Relaxed structures: V(110) on LaScO3(100) (orthorhombic perovskite structure)

The metal film is strained to fit the substrate, and the learned potential PET-MAD placed it. DFT then relaxed the substrate's upper half and the film's two nearest planes, with the rest of the film rigid.

The substrate's slab alone (8 La, 24 O and 8 Sc atoms), relaxed in r2SCAN+rVV10:
40
Lattice="0 5.6646 0 -8.0714 0 0 0 0 29.8705" pbc="T T F"
O -7.952 0.891 5.5
O -4.155 0.891 5.501
O -6.054 3.338 6.114
La -2.018 0.109 6.211
Sc -7.97 2.668 6.434
Sc -4.138 2.668 6.433
O -2.018 2.457 6.499
La -6.055 5.635 6.536
O -3.653 4.466 7.526
O -0.382 4.466 7.526
O -7.659 1.718 8.153
O -4.447 1.719 8.154
La -2.019 2.933 8.971
O -6.054 5.099 9.076
Sc -8.049 5.636 9.234
Sc -4.059 5.636 9.233
O -2.018 0.529 9.326
La -6.054 2.774 9.602
O -3.618 3.99 10.446
O -0.418 3.99 10.446
O -7.654 1.158 10.974
O -4.453 1.158 10.974
La -2.019 5.606 11.819
O -6.054 3.361 12.096
Sc -4.013 2.803 12.186
Sc -0.024 2.803 12.186
O -2.019 2.267 12.344
La -6.053 0.102 12.449
O -0.414 4.549 13.267
O -3.626 4.551 13.266
O -7.69 1.632 13.892
O -4.419 1.633 13.892
La -2.018 2.802 14.883
O -6.054 5.29 14.921
Sc -3.935 5.5 14.986
Sc -0.102 5.5 14.986
La -6.054 2.941 15.206
O -2.018 0.505 15.306
O -3.917 3.723 15.918
O -0.119 3.723 15.918

The strained film alone (32 V atoms), relaxed in r2SCAN+rVV10:
32
Lattice="0 5.6646 0 -8.0714 0 0 0 0 29.8705" pbc="T T F"
V -7.364 0.364 17.91
V -3.328 0.364 17.91
V -5.346 1.78 17.91
V -1.31 1.78 17.91
V -7.364 3.196 17.91
V -3.328 3.196 17.909
V -5.346 4.612 17.91
V -1.31 4.612 17.91
V -5.347 0.362 20.086
V -1.311 0.362 20.086
V -7.365 1.778 20.086
V -3.329 1.778 20.086
V -5.347 3.194 20.086
V -1.311 3.194 20.086
V -7.365 4.61 20.086
V -3.329 4.61 20.086
V -7.367 0.358 22.286
V -3.331 0.358 22.286
V -5.349 1.775 22.286
V -1.314 1.775 22.286
V -7.367 3.191 22.286
V -3.331 3.191 22.286
V -5.349 4.607 22.286
V -1.314 4.607 22.286
V -5.349 0.358 24.39
V -1.314 0.358 24.39
V -7.367 1.775 24.39
V -3.332 1.775 24.39
V -5.349 3.191 24.39
V -1.314 3.191 24.39
V -7.367 4.607 24.39
V -3.332 4.607 24.39
